Relaxed point defects in Zn3TeSe2 (Cc)

Each is one defect in a periodic cell, named by the atoms that it adds and removes. Nearby atoms may have rearranged, and its site needn't be the most stable one. Unless it was free, the lattice is the bulk crystal's, which may come from another functional.

One Zn vacancy (Se20Te10Zn29, net moment 0.7 μB), relaxed in r2SCAN+rVV10:
59
Lattice="9.443 0 -6.6852 0 12.2782 0 8.2769 -18.4173 6.679" pbc="T T T"
Zn 9.382 1.059 -6.637
Te 8.467 7.001 -5.969
Se 8.415 3.118 -5.864
Se 8.35 11.238 -5.813
Zn 11.79 -7.16 -3.461
Zn 8.402 2.938 -3.453
Zn 8.247 -1.024 -3.356
Zn 11.959 -3.181 -3.343
Zn 8.439 7.214 -3.328
Zn 4.874 9.086 -3.341
Zn 4.847 1.158 -3.207
Zn 11.926 1.161 -3.223
Te 14.248 -7.179 -2.49
Se 10.729 -5.129 -2.473
Se 7.201 -3.076 -2.511
Se 14.259 -3.011 -2.453
Te 10.716 -1.045 -2.463
Se 7.179 1.01 -2.471
Se 14.255 1.029 -2.485
Se 10.694 3.126 -2.469
Te 7.186 5.071 -2.496
Te 3.652 11.228 -2.453
Se 3.624 3.133 -2.437
Se 3.638 7.163 -2.447
Zn 14.244 -11.27 -0.01
Zn 10.783 -9.111 -0.004
Zn 10.61 -5.1 0.002
Zn 7.249 -2.973 -0.024
Zn 14.41 -2.973 0.04
Zn 7.079 1.009 -0.01
Zn 3.521 7.077 0.043
Zn 0.113 9.263 0.022
Zn 7.235 -7.283 0.117
Zn 14.3 -7.282 0.116
Zn 10.781 -1.146 0.143
Zn 3.663 3.267 0.055
Zn 3.678 -1.142 0.163
Se 2.333 5.13 0.802
Se 13.108 -13.298 0.863
Te 9.539 -11.245 0.908
Se 13.096 -9.273 0.871
Se 9.56 -7.153 0.875
Te 6.015 -5.093 0.867
Te 13.082 -5.086 0.868
Se 2.449 -3.127 0.878
Se 9.524 -3.086 0.949
Se 6.024 -1.03 0.889
Te 2.454 1.059 0.863
Se 5.998 3.024 0.871
Zn 12.985 -13.278 3.322
Zn 6.059 -9.308 3.34
Zn 9.458 -7.121 3.341
Zn 5.945 -1 3.371
Zn 9.57 -11.145 3.528
Zn 6.045 -4.982 3.475
Zn 9.564 -3.11 3.464
Se 8.363 -9.13 4.219
Se 8.365 -5.109 4.243
Te 8.334 -13.246 4.458

As in place of one Se atom (AsSe31Te16Zn48, charge -1), relaxed in r2SCAN+rVV10:
96
Lattice="4.7101 0 -13.3655 -14.1759 0 0.005 -7.0879 12.2782 0.0025" pbc="T T T"
Zn -9.452 1.02 -13.355
Zn -2.386 1.008 -13.361
Zn -5.792 3.172 -13.351
Zn 1.321 3.174 -13.36
Zn -13.007 7.143 -13.357
Zn -9.317 9.309 -13.354
Zn -2.23 9.319 -13.352
Zn -9.322 4.977 -13.211
Zn -2.243 4.996 -13.224
Zn -12.874 11.135 -13.226
Zn -5.781 11.142 -13.221
Te -6.997 1.031 -12.479
Te 0.074 1.05 -12.482
Se -10.571 3.012 -12.484
Se -3.474 3.018 -12.481
Se -6.993 5.134 -12.499
Se 0.083 5.116 -12.483
Te -10.547 7.181 -12.479
Te -3.464 7.193 -12.484
Se -14.098 9.151 -12.478
Se -7.01 9.164 -12.481
Se -10.545 11.252 -12.481
Se -3.456 11.264 -12.481
Zn -10.403 2.933 -9.988
Zn -3.422 2.97 -10.004
Zn -7.164 5.063 -10.011
Zn -0.007 5.134 -10.015
Zn -14.043 9.1 -10.005
Zn -6.953 9.105 -10.009
Zn -10.646 11.272 -10.016
Zn -3.548 11.277 -10.008
Zn 0.123 1.146 -9.879
Zn -6.989 1.232 -9.856
Zn -10.498 7.277 -9.871
Zn -3.419 7.28 -9.876
Se -4.631 1.009 -9.159
Se 2.433 1.015 -9.151
Te -11.728 5.078 -9.171
Te -4.653 5.105 -9.158
Te -15.254 11.23 -9.162
As -8.192 3.127 -9.15
Se -1.108 3.125 -9.141
Se -8.173 7.176 -9.15
Se -1.095 7.157 -9.145
Se -11.734 9.259 -9.139
Se -4.646 9.262 -9.139
Te -8.186 11.233 -9.144
Zn -8.137 3.195 -6.784
Zn -11.803 1.007 -6.694
Zn -4.748 1.022 -6.706
Zn -1.034 3.174 -6.674
Zn -15.368 7.144 -6.684
Zn -8.292 7.139 -6.698
Zn -11.675 9.317 -6.673
Zn -4.588 9.308 -6.672
Zn -11.663 4.996 -6.583
Zn -4.604 4.972 -6.567
Zn -15.237 11.149 -6.57
Zn -8.14 11.142 -6.546
Te -9.355 1.06 -5.8
Te -2.283 1.051 -5.804
Se -12.901 3.021 -5.804
Se -5.836 3.013 -5.793
Se -9.363 5.125 -5.788
Se -2.275 5.116 -5.809
Te -12.906 7.183 -5.808
Te -5.825 7.177 -5.807
Se -16.452 9.157 -5.802
Se -9.366 9.162 -5.8
Se -12.907 11.263 -5.808
Se -5.815 11.258 -5.804
Zn -9.468 5.135 -3.351
Zn -13.007 11.274 -3.35
Zn -12.851 2.968 -3.337
Zn -5.763 2.964 -3.347
Zn -2.366 5.129 -3.349
Zn -16.398 9.102 -3.337
Zn -9.31 9.108 -3.336
Zn -5.911 11.27 -3.347
Zn -9.322 1.141 -3.219
Zn -2.227 1.147 -3.206
Zn -12.86 7.28 -3.211
Zn -5.776 7.279 -3.21
Se -6.996 1.021 -2.458
Se 0.099 1.019 -2.465
Se -10.546 3.121 -2.459
Se -3.461 3.123 -2.462
Te -14.085 5.095 -2.454
Te -7.003 5.092 -2.458
Se -10.536 7.169 -2.462
Se -3.449 7.155 -2.461
Se -14.089 9.259 -2.461
Se -7.003 9.26 -2.459
Te -17.628 11.223 -2.459
Te -10.545 11.236 -2.458
Zn -10.637 7.147 -0.004

As in place of one Se atom (AsSe31Te16Zn48, charge +1), relaxed in r2SCAN+rVV10:
96
Lattice="4.7101 0 -13.3655 -14.1759 0 0.005 -7.0879 12.2782 0.0025" pbc="T T T"
Zn -2.256 9.294 -13.354
Zn -2.4 1.004 -13.347
Zn -9.373 5.041 -13.324
Zn -12.88 11.142 -13.251
Zn -5.802 11.163 -13.262
Zn -2.241 4.953 -13.214
Se -10.54 3.015 -12.564
Se -7.034 5.169 -12.64
Te -6.999 1.048 -12.468
Te 0.072 1.066 -12.487
Se -3.493 3.003 -12.455
Se 0.079 5.131 -12.477
Te -3.511 7.137 -12.506
Te -10.587 7.198 -12.522
Se -14.133 9.166 -12.494
Se -7.03 9.189 -12.518
Se -10.557 11.237 -12.501
Se -3.484 11.239 -12.499
Zn -7.566 5.353 -10.322
Zn -11.02 2.943 -10.245
Zn -6.949 9.177 -10.076
Zn -10.614 11.149 -10.057
Zn -3.532 11.266 -10.061
Zn -3.425 2.843 -9.994
Zn -0.027 5.162 -10.025
Zn -3.445 7.418 -9.969
Zn -14.13 9.144 -10.031
Zn -6.825 1.248 -9.875
Zn 0.06 1.171 -9.892
Zn -10.57 7.332 -9.935
Se -8.262 7.315 -9.155
Te -15.26 11.337 -9.166
Se -4.546 0.871 -9.115
Se 2.408 0.975 -9.142
Se -1.137 3.158 -9.137
Te -5.001 4.771 -9.086
Te -11.72 5.114 -9.116
Se -1.184 7.154 -9.14
Se -11.825 9.238 -9.139
Se -4.681 9.283 -9.121
Te -8.177 11.245 -9.139
As -7.409 3.413 -8.974
Zn -11.78 1.025 -6.654
Zn -4.712 0.966 -6.656
Zn -1.045 3.17 -6.671
Zn -15.386 7.167 -6.662
Zn -8.3 7.157 -6.673
Zn -11.679 9.314 -6.671
Zn -7.955 3.288 -6.613
Zn -4.584 9.311 -6.642
Zn -15.229 11.163 -6.573
Zn -4.612 4.936 -6.479
Zn -11.667 4.954 -6.507
Zn -8.11 11.147 -6.545
Te -9.294 1.132 -5.862
Te -2.246 1.043 -5.786
Se -12.917 3.003 -5.791
Se -9.349 5.135 -5.778
Se -2.282 5.125 -5.835
Te -12.906 7.168 -5.842
Te -5.828 7.168 -5.82
Se -16.451 9.19 -5.802
Se -9.369 9.182 -5.82
Se -12.916 11.241 -5.795
Se -5.787 11.269 -5.801
Se -5.735 2.955 -5.638
Zn -2.403 5.144 -3.379
Zn -9.304 9.126 -3.361
Zn -9.301 1.163 -3.253
Zn -12.848 2.935 -3.32
Zn -9.453 5.136 -3.326
Zn -16.402 9.117 -3.331
Zn -13.014 11.267 -3.338
Zn -5.906 11.26 -3.343
Zn -2.225 1.146 -3.195
Zn -5.743 2.928 -3.207
Zn -12.872 7.275 -3.249
Zn -5.794 7.28 -3.214
Se 0.098 1.002 -2.454
Se -10.545 3.121 -2.47
Te -14.109 5.085 -2.535
Se -10.542 7.184 -2.516
Se -3.467 7.171 -2.487
Se -14.094 9.245 -2.482
Se -7.014 9.255 -2.455
Te -10.548 11.243 -2.481
Te -17.62 11.253 -2.48
Se -7.011 0.994 -2.43
Se -3.43 3.132 -2.44
Te -6.994 5.084 -2.441
Zn -10.662 7.214 -0.087
Zn -14.151 0.952 -0.005
Zn -10.49 3.159 -0.01
Zn -3.414 3.194 -0.006
Zn -17.765 7.16 -0.032
Zn -14.043 9.319 -0.03

As in place of one Se atom (AsSe31Te16Zn48, atomic moments summing to 0.7 μB), relaxed in r2SCAN+rVV10:
96
Lattice="4.7101 0 -13.3655 -14.1759 0 0.005 -7.0879 12.2782 0.0025" pbc="T T T"
Zn 1.308 3.177 -13.359
Zn -13.012 7.15 -13.358
Zn -9.323 9.31 -13.356
Zn -2.238 9.32 -13.354
Zn -9.334 4.969 -13.221
Zn -2.243 4.995 -13.231
Zn -12.872 11.126 -13.225
Zn -5.787 11.133 -13.223
Te -7.01 1.046 -12.503
Te 0.073 1.044 -12.485
Se -10.584 3.014 -12.476
Se -3.475 3.019 -12.485
Se -7.002 5.128 -12.511
Se 0.077 5.125 -12.483
Te -10.551 7.179 -12.484
Te -3.468 7.186 -12.485
Se -14.112 9.163 -12.469
Se -7.022 9.156 -12.477
Se -10.552 11.26 -12.488
Se -3.465 11.26 -12.478
Zn -7.101 5.052 -10.053
Zn -10.426 2.934 -9.993
Zn -3.404 2.97 -10.017
Zn -0.012 5.135 -10.022
Zn -14.041 9.114 -10.006
Zn -6.953 9.078 -10.011
Zn -10.639 11.26 -10.034
Zn -3.556 11.28 -10.013
Zn 0.117 1.143 -9.887
Zn -6.927 1.223 -9.912
Zn -10.505 7.276 -9.882
Zn -3.414 7.29 -9.887
Te -11.736 5.086 -9.15
Te -4.635 5.101 -9.156
Se -4.618 1.015 -9.149
Se 2.425 1.018 -9.144
As -8.216 3.121 -9.136
Se -1.106 3.124 -9.137
Se -8.18 7.126 -9.15
Se -1.094 7.174 -9.139
Se -11.742 9.26 -9.138
Se -4.65 9.26 -9.136
Te -8.186 11.215 -9.143
Te -15.261 11.276 -9.147
Zn -8.127 3.176 -6.76
Zn -11.811 1.013 -6.68
Zn -4.739 1.018 -6.686
Zn -1.04 3.177 -6.671
Zn -8.286 7.135 -6.688
Zn -15.37 7.151 -6.674
Zn -11.677 9.316 -6.668
Zn -4.592 9.311 -6.668
Zn -11.672 4.995 -6.553
Zn -4.602 4.976 -6.559
Zn -15.235 11.143 -6.545
Zn -8.138 11.132 -6.543
Te -2.275 1.044 -5.805
Te -9.358 1.053 -5.786
Se -12.913 3.024 -5.796
Se -5.834 3.015 -5.789
Se -9.361 5.115 -5.789
Se -2.276 5.122 -5.807
Te -12.907 7.184 -5.804
Te -5.822 7.177 -5.807
Se -16.461 9.164 -5.793
Se -9.37 9.154 -5.802
Se -12.906 11.261 -5.804
Se -5.815 11.26 -5.8
Zn -12.854 2.967 -3.332
Zn -5.763 2.969 -3.338
Zn -9.462 5.132 -3.346
Zn -2.371 5.131 -3.347
Zn -16.399 9.104 -3.327
Zn -9.309 9.108 -3.335
Zn -13.005 11.272 -3.345
Zn -5.917 11.271 -3.341
Zn -9.32 1.147 -3.199
Zn -2.231 1.15 -3.203
Zn -12.863 7.285 -3.203
Zn -5.776 7.285 -3.209
Se -6.993 1.021 -2.462
Se 0.093 1.02 -2.462
Se -10.552 3.124 -2.46
Se -3.464 3.124 -2.456
Te -14.088 5.096 -2.458
Te -7 5.096 -2.461
Se -10.538 7.165 -2.468
Se -3.453 7.161 -2.458
Se -14.096 9.262 -2.457
Se -7.008 9.26 -2.455
Te -17.632 11.232 -2.454
Te -10.543 11.235 -2.459
Zn -14.19 1.017 0.005
Zn -7.094 1.012 -0.007
Zn -10.488 3.181 0
Zn -10.634 7.155 -0.015

Li in place of one Zn atom (LiSe32Te16Zn47, charge -1), relaxed in r2SCAN+rVV10:
96
Lattice="4.7101 0 -13.3655 -14.1759 0 0.005 -7.0879 12.2782 0.0025" pbc="T T T"
Zn -2.375 1.013 -13.353
Zn -13.009 7.145 -13.351
Zn -5.934 7.141 -13.352
Zn -5.794 3.184 -13.343
Zn -9.328 9.314 -13.348
Zn -2.243 9.332 -13.342
Zn -9.352 4.964 -13.235
Zn -2.239 4.998 -13.222
Zn -12.888 11.145 -13.214
Zn -5.785 11.148 -13.212
Te -7.024 1.052 -12.473
Te 0.079 1.062 -12.478
Se -10.574 3.019 -12.523
Se -3.48 3.022 -12.478
Se -7.02 5.125 -12.472
Se 0.078 5.122 -12.483
Te -10.549 7.188 -12.476
Te -3.468 7.191 -12.481
Se -14.107 9.157 -12.473
Se -7.016 9.162 -12.478
Se -10.557 11.262 -12.484
Se -3.462 11.269 -12.471
Li -10.429 2.855 -10.054
Zn -3.396 2.954 -10.008
Zn -7.094 5.104 -9.992
Zn 0.042 5.14 -10.002
Zn -14.048 9.113 -10.001
Zn -6.96 9.085 -10.006
Zn -10.65 11.255 -10.024
Zn -3.602 11.286 -9.991
Zn 0.146 1.131 -9.867
Zn -6.956 1.185 -9.86
Zn -10.544 7.245 -9.86
Zn -3.403 7.286 -9.879
Te -11.693 5.042 -9.178
Se -4.624 1.008 -9.144
Se 2.424 0.991 -9.12
Se -8.154 3.13 -9.107
Se -1.096 3.123 -9.144
Te -4.619 5.095 -9.147
Se -8.19 7.151 -9.143
Se -1.088 7.164 -9.144
Se -4.651 9.239 -9.136
Se -11.741 9.262 -9.138
Te -15.283 11.244 -9.148
Te -8.197 11.215 -9.149
Zn -11.844 0.986 -6.706
Zn -4.731 1.012 -6.686
Zn -8.109 3.187 -6.69
Zn -1.029 3.183 -6.683
Zn -8.29 7.135 -6.687
Zn -15.359 7.159 -6.685
Zn -11.682 9.321 -6.677
Zn -4.592 9.312 -6.675
Zn -11.69 4.995 -6.612
Zn -4.593 4.99 -6.554
Zn -8.141 11.122 -6.555
Zn -15.238 11.152 -6.555
Te -2.27 1.046 -5.808
Te -9.373 1.061 -5.801
Se -12.905 3.015 -5.801
Se -5.814 3.016 -5.787
Se -9.37 5.115 -5.798
Se -2.268 5.127 -5.81
Te -12.902 7.19 -5.803
Te -5.825 7.181 -5.799
Se -16.458 9.163 -5.797
Se -9.374 9.151 -5.794
Se -5.825 11.24 -5.79
Se -12.909 11.264 -5.801
Zn -9.472 5.122 -3.351
Zn -2.363 5.129 -3.351
Zn -12.859 2.959 -3.345
Zn -5.768 2.954 -3.335
Zn -16.401 9.095 -3.332
Zn -9.315 9.096 -3.329
Zn -13.004 11.271 -3.343
Zn -5.921 11.253 -3.344
Zn -9.326 1.142 -3.21
Zn -2.227 1.149 -3.209
Zn -12.861 7.293 -3.212
Zn -5.78 7.274 -3.201
Se -7.002 1.017 -2.453
Se 0.1 1.006 -2.479
Se -3.469 3.123 -2.475
Te -14.078 5.1 -2.472
Te -7.011 5.083 -2.457
Se -10.541 7.156 -2.45
Se -3.454 7.154 -2.46
Se -14.094 9.266 -2.455
Te -17.636 11.222 -2.451
Te -10.543 11.231 -2.454
Se -10.556 3.117 -2.448
Se -7.009 9.25 -2.447
Zn -14.206 1.043 -0.013
Zn -3.37 3.19 -0.009

P in place of one Se atom (PSe15Te8Zn24, charge +1), relaxed in r2SCAN+rVV10:
48
Lattice="-5.899 6.1391 6.684 -5.899 -6.1391 6.684 8.2769 6.1391 6.679" pbc="T T T"
Zn -1.163 -1.018 3.344
Se -2.293 1.004 4.209
P 2.128 3.437 4.377
Zn 1.533 3.276 6.639
Zn -5.912 -5.182 6.733
Zn -2.346 1.109 6.681
Zn -5.764 3.176 6.669
Zn -5.761 -1.085 6.766
Zn -2.201 5.018 6.845
Zn 4.844 4.88 6.907
Te 0.158 1.099 7.442
Se -3.429 -0.946 7.465
Se -3.47 3.069 7.546
Se 0.127 5.099 7.533
Se 7.171 5.091 7.563
Se 3.7 2.908 7.734
Zn -7.445 -3.169 9.798
Zn -3.989 -0.821 9.789
Zn 0.263 1.402 9.967
Zn -3.445 3.082 9.989
Zn 0.028 5.032 9.975
Zn -6.955 1.227 10.138
Zn 3.633 7.245 10.139
Zn 0.142 8.956 10.064
Zn 3.725 2.878 10.164
Zn -3.308 7.448 10.195
Te -8.141 -0.995 10.914
Se 2.408 0.926 10.942
Se -4.661 1.173 10.917
Se -1.144 3.077 10.885
Te 2.471 5.038 10.87
Te -4.597 5.233 10.891
Se -1.01 6.998 10.913
Se 2.439 9.248 10.893
Te -1.457 -1.445 10.985
Se -8.157 3.144 10.975
Zn -1.05 3.138 13.338
Zn -4.732 1.018 13.396
Zn -8.09 3.178 13.434
Zn -1.155 7.1 13.366
Zn -4.566 4.972 13.482
Te -2.243 0.996 14.222
Se 1.29 3.036 14.152
Se -2.246 5.079 14.239
Te 1.304 7.193 14.239
Te -9.339 1.059 14.268
Se -5.795 3.031 14.288
Zn -2.354 5.094 16.684

P in place of one Se atom (PSe31Te16Zn48, charge -1), relaxed in r2SCAN+rVV10:
96
Lattice="4.7101 0 -13.3655 -14.1759 0 0.005 -7.0879 12.2782 0.0025" pbc="T T T"
Zn -2.387 1.008 -13.36
Zn 1.328 3.173 -13.351
Zn -13.008 7.144 -13.353
Zn -5.933 7.139 -13.358
Zn -9.321 9.31 -13.35
Zn -2.233 9.32 -13.351
Zn -9.454 1.022 -13.349
Zn -5.796 3.174 -13.349
Zn -9.323 4.967 -13.207
Zn -2.245 4.996 -13.224
Zn -12.88 11.142 -13.22
Zn -5.784 11.14 -13.218
Te -7.003 1.038 -12.462
Te 0.073 1.051 -12.479
Se -10.566 3.009 -12.456
Se -3.476 3.019 -12.48
Se -7 5.125 -12.476
Se 0.082 5.116 -12.482
Te -10.548 7.178 -12.477
Te -3.468 7.192 -12.48
Se -14.101 9.154 -12.476
Se -7.013 9.16 -12.477
Se -10.549 11.253 -12.478
Se -3.459 11.264 -12.478
Zn -3.424 2.967 -10.002
Zn -7.187 5.004 -9.98
Zn -0.002 5.133 -10.013
Zn -14.049 9.108 -10.002
Zn -6.957 9.088 -10.003
Zn -10.653 11.277 -10.012
Zn -3.55 11.284 -10.004
Zn 0.134 1.145 -9.874
Zn -10.327 2.959 -9.946
Zn -10.5 7.276 -9.867
Zn -3.426 7.278 -9.873
Zn -7.022 1.286 -9.839
Se -4.652 1.015 -9.162
Se 2.452 1.037 -9.152
Te -11.721 5.074 -9.163
Te -4.663 5.099 -9.159
Te -15.254 11.249 -9.164
P -8.181 3.125 -9.15
Se -1.108 3.123 -9.14
Se -8.175 7.152 -9.15
Se -1.098 7.157 -9.142
Se -11.737 9.26 -9.137
Se -4.648 9.265 -9.138
Te -8.186 11.228 -9.143
Zn -8.136 3.185 -6.859
Zn -11.803 1.006 -6.695
Zn -4.753 1.026 -6.708
Zn -1.037 3.172 -6.673
Zn -15.374 7.145 -6.679
Zn -8.297 7.135 -6.699
Zn -11.678 9.317 -6.67
Zn -4.591 9.308 -6.671
Zn -11.666 5 -6.573
Zn -4.607 4.967 -6.567
Zn -15.242 11.151 -6.573
Zn -8.144 11.14 -6.544
Te -9.352 1.069 -5.811
Te -2.29 1.05 -5.804
Se -12.903 3.021 -5.802
Se -5.85 3.014 -5.804
Se -9.355 5.108 -5.806
Se -2.279 5.114 -5.806
Te -12.912 7.185 -5.801
Te -5.827 7.175 -5.807
Se -16.456 9.16 -5.799
Se -9.37 9.158 -5.797
Se -12.911 11.264 -5.808
Se -5.818 11.259 -5.802
Zn -5.769 2.964 -3.354
Zn -9.468 5.132 -3.363
Zn -13.009 11.276 -3.35
Zn -12.852 2.966 -3.334
Zn -2.369 5.13 -3.346
Zn -16.4 9.104 -3.332
Zn -9.313 9.104 -3.332
Zn -5.914 11.274 -3.344
Zn -9.322 1.146 -3.227
Zn -2.232 1.146 -3.205
Zn -12.864 7.279 -3.203
Zn -5.779 7.278 -3.21
Se -6.999 1.022 -2.458
Se 0.093 1.021 -2.46
Se -10.547 3.123 -2.458
Se -3.465 3.124 -2.459
Te -7.006 5.089 -2.459
Se -10.54 7.16 -2.457
Se -3.453 7.157 -2.458
Se -14.092 9.262 -2.457
Se -7.004 9.261 -2.458
Te -17.629 11.23 -2.458
Te -10.548 11.233 -2.456
Te -14.088 5.09 -2.449

Cu in place of one Zn atom (CuSe16Te8Zn23, atomic moments summing to 0.8 μB), relaxed in r2SCAN+rVV10:
48
Lattice="-5.899 6.1391 6.684 -5.899 -6.1391 6.684 8.2769 6.1391 6.679" pbc="T T T"
Zn -1.19 -1.027 3.326
Zn -1.039 2.954 3.303
Se -2.251 1.013 4.2
Se 1.268 3.116 4.203
Zn -2.345 0.992 6.675
Zn -5.775 3.155 6.712
Zn 1.333 3.18 6.674
Zn -2.223 4.986 6.837
Zn 4.867 4.978 6.797
Cu -5.747 -1.167 6.864
Se -3.445 -1.031 7.485
Te 0.122 1.043 7.55
Se 7.186 5.114 7.544
Se -3.447 3.003 7.552
Se 3.627 3.027 7.576
Se 0.11 5.111 7.585
Zn -3.56 -1.026 9.951
Zn -3.391 2.948 10.017
Zn 0.153 9.087 10.022
Zn -6.951 1.122 10.124
Zn 3.678 2.963 10.054
Zn 0.008 5.111 10.069
Zn 0.147 1.139 10.158
Zn -3.399 7.277 10.156
Zn 3.685 7.274 10.192
Te -8.154 -1.063 10.907
Te -1.094 -1.055 10.87
Se -4.622 0.999 10.876
Se 2.467 1.004 10.908
Se -8.17 3.097 10.884
Se -1.095 3.096 10.921
Te -4.618 5.08 10.89
Se -1.077 7.153 10.909
Se 2.452 9.254 10.91
Te 2.475 5.097 10.978
Zn -4.715 0.988 13.352
Zn 2.356 1.02 13.384
Zn -8.095 3.175 13.362
Zn -1.019 3.162 13.401
Zn -1.162 7.154 13.391
Zn -4.573 4.982 13.491
Te -9.332 1.046 14.237
Se -5.792 3.001 14.236
Se 1.289 3.042 14.205
Se -2.254 5.115 14.245
Te 1.321 7.125 14.186
Te -2.258 1.014 14.258
Zn -2.352 5.118 16.709

Cu in place of one Zn atom (CuSe32Te16Zn47, charge -1), relaxed in r2SCAN+rVV10:
96
Lattice="4.7101 0 -13.3655 -14.1759 0 0.005 -7.0879 12.2782 0.0025" pbc="T T T"
Zn -2.386 1.011 -13.357
Zn -5.943 7.112 -13.351
Zn -9.502 1.043 -13.347
Zn -5.791 3.222 -13.343
Zn 1.356 3.17 -13.343
Zn -12.965 7.157 -13.343
Zn -9.353 9.287 -13.341
Zn -2.232 9.315 -13.349
Cu -9.331 4.982 -13.208
Zn -2.234 4.999 -13.219
Zn -12.882 11.143 -13.215
Zn -5.79 11.132 -13.219
Te 0.072 1.047 -12.488
Te -7.018 1.059 -12.497
Se -10.543 3.045 -12.493
Se -3.471 3.022 -12.482
Se -7.044 5.122 -12.512
Se 0.089 5.12 -12.493
Te -10.518 7.136 -12.51
Te -3.468 7.189 -12.486
Se -14.105 9.162 -12.478
Se -7.018 9.156 -12.488
Se -10.555 11.265 -12.482
Se -3.464 11.255 -12.485
Zn -10.518 2.95 -10.066
Zn -7.113 5.126 -10.088
Zn -3.415 2.969 -10.018
Zn -0.008 5.132 -10.036
Zn -14.044 9.104 -10.014
Zn -6.965 9.091 -10.026
Zn -10.659 11.271 -10.027
Zn -3.57 11.27 -10.029
Zn 0.118 1.144 -9.893
Zn -6.975 1.157 -9.905
Zn -10.512 7.293 -9.943
Zn -3.425 7.28 -9.89
Se -8.207 3.127 -9.151
Te -11.725 5.093 -9.156
Se -8.191 7.15 -9.151
Se -4.65 1.023 -9.145
Se 2.437 1.012 -9.14
Se -1.109 3.125 -9.144
Te -4.654 5.092 -9.147
Se -1.1 7.158 -9.146
Se -11.741 9.264 -9.137
Se -4.657 9.26 -9.142
Te -15.279 11.236 -9.145
Te -8.193 11.228 -9.145
Zn -11.835 1.008 -6.679
Zn -4.742 1.013 -6.685
Zn -8.139 3.181 -6.693
Zn -1.043 3.184 -6.676
Zn -15.369 7.145 -6.68
Zn -8.291 7.147 -6.7
Zn -11.68 9.313 -6.673
Zn -4.59 9.311 -6.675
Zn -11.694 4.999 -6.564
Zn -4.6 4.999 -6.551
Zn -15.233 11.138 -6.545
Zn -8.146 11.138 -6.545
Te -9.371 1.051 -5.798
Te -2.282 1.053 -5.801
Se -12.916 3.018 -5.801
Se -5.835 3.021 -5.8
Se -9.368 5.121 -5.803
Se -2.28 5.122 -5.807
Te -12.913 7.191 -5.796
Te -5.834 7.188 -5.798
Se -16.461 9.159 -5.796
Se -9.372 9.159 -5.797
Se -12.908 11.262 -5.798
Se -5.821 11.254 -5.798
Zn -12.887 3.004 -3.321
Zn -5.763 2.967 -3.328
Zn -9.476 5.131 -3.337
Zn -2.321 5.128 -3.334
Zn -16.396 9.092 -3.321
Zn -9.315 9.092 -3.325
Zn -13.012 11.269 -3.333
Zn -5.921 11.277 -3.334
Zn -9.327 1.153 -3.195
Zn -2.233 1.151 -3.194
Zn -12.9 7.235 -3.187
Zn -5.772 7.282 -3.195
Se -7 1.023 -2.457
Se 0.09 1.021 -2.46
Se -10.558 3.121 -2.456
Se -3.464 3.127 -2.458
Te -7.009 5.093 -2.46
Se -10.551 7.161 -2.46
Se -3.453 7.152 -2.459
Se -14.092 9.261 -2.457
Se -7.007 9.262 -2.456
Te -17.632 11.227 -2.458
Te -10.546 11.231 -2.459
Te -14.094 5.084 -2.383

Tl in place of one Zn atom (Se16Te8TlZn23, charge +1), relaxed in r2SCAN+rVV10:
48
Lattice="-5.899 6.1391 6.684 -5.899 -6.1391 6.684 8.2769 6.1391 6.679" pbc="T T T"
Zn -1.165 -1.016 3.353
Zn -1.026 2.932 3.413
Se -2.262 0.996 4.24
Se 1.278 3.109 4.225
Zn -5.692 3.246 6.649
Zn -5.859 -5.193 6.654
Zn -2.319 1.046 6.689
Zn 1.328 3.177 6.687
Tl -5.827 -1.118 6.824
Zn -2.216 4.995 6.794
Zn 4.881 4.985 6.807
Se 0.096 5.115 7.534
Se -3.298 -1.012 7.636
Te 0.132 1.041 7.559
Se -3.436 3.026 7.561
Se 3.626 3.033 7.553
Se 7.193 5.111 7.57
Zn 3.731 2.898 10.011
Zn -3.392 2.964 10.026
Zn -0.068 5.126 9.979
Zn 0.159 9.096 10.016
Zn -3.52 -1.014 10.105
Zn 3.733 7.341 10.124
Zn -6.936 1.148 10.242
Zn 0.149 1.144 10.151
Zn -3.399 7.277 10.162
Te 2.47 5.099 10.702
Te -8.162 -1.057 10.878
Te -1.043 -1.053 10.906
Se -4.608 1.024 10.903
Se 2.473 1.007 10.888
Se -8.176 3.13 10.925
Se -1.085 3.111 10.89
Te -4.609 5.087 10.899
Se -1.071 7.161 10.887
Se 2.465 9.26 10.888
Zn -1.094 3.154 13.339
Zn -1.259 7.153 13.324
Zn -4.725 1.003 13.363
Zn -8.073 3.146 13.379
Zn -4.569 4.986 13.489
Te -9.327 1.043 14.245
Te -2.265 1.021 14.224
Se -5.784 3.016 14.245
Se -2.245 5.113 14.23
Se 1.187 2.839 14.294
Te 1.189 7.395 14.305
Zn -2.349 5.124 16.687

Tl in place of one Zn atom (Se16Te8TlZn23, charge -1), loosely relaxed in r2SCAN+rVV10:
48
Lattice="-5.899 6.1391 6.684 -5.899 -6.1391 6.684 8.2769 6.1391 6.679" pbc="T T T"
Zn -1.165 -1.061 3.533
Zn -1.001 3.016 3.542
Se -2.267 1.023 4.231
Se 1.334 3.127 4.253
Zn -2.404 1.023 6.678
Zn -5.727 3.149 6.702
Zn 1.28 3.217 6.692
Zn -5.715 -1.112 6.831
Zn 4.913 4.939 6.819
Zn -2.329 5.157 6.932
Te 0.071 1.041 7.459
Se 3.599 3.033 7.455
Se -3.407 -1.02 7.578
Se -3.437 3.038 7.581
Se 0.063 5.157 7.572
Zn 3.842 3.008 9.896
Zn -3.51 -1.005 10.031
Zn 0.285 1.139 10.024
Zn -3.354 2.956 10.039
Zn 0.037 5.128 10.033
Zn 0.19 9.093 10.033
Zn -6.937 1.137 10.137
Zn -3.382 7.289 10.073
Zn 3.687 7.272 10.145
Se 2.694 1.007 10.464
Te -1.018 -1.033 10.861
Se -4.601 1.02 10.896
Se -1.022 3.086 10.866
Te 2.516 5.049 10.891
Te -4.558 5.088 10.926
Se -1.061 7.159 10.871
Se 2.5 9.269 10.896
Te -8.148 -1.006 11.022
Se -8.147 3.068 11.018
Tl 1.183 1.03 12.909
Zn -1.191 7.146 13.331
Zn -4.703 1.005 13.365
Zn -0.969 3.224 13.38
Zn -8.199 3.031 13.488
Zn -4.613 4.957 13.505
Se -2.274 5.1 14.145
Te -2.232 1.043 14.225
Te -9.664 1.06 14.219
Te 1.281 7.179 14.205
Se -5.831 2.982 14.257
Se 1.214 3.35 14.528
Se 1.227 10.963 14.506
Zn -2.222 5.05 16.581
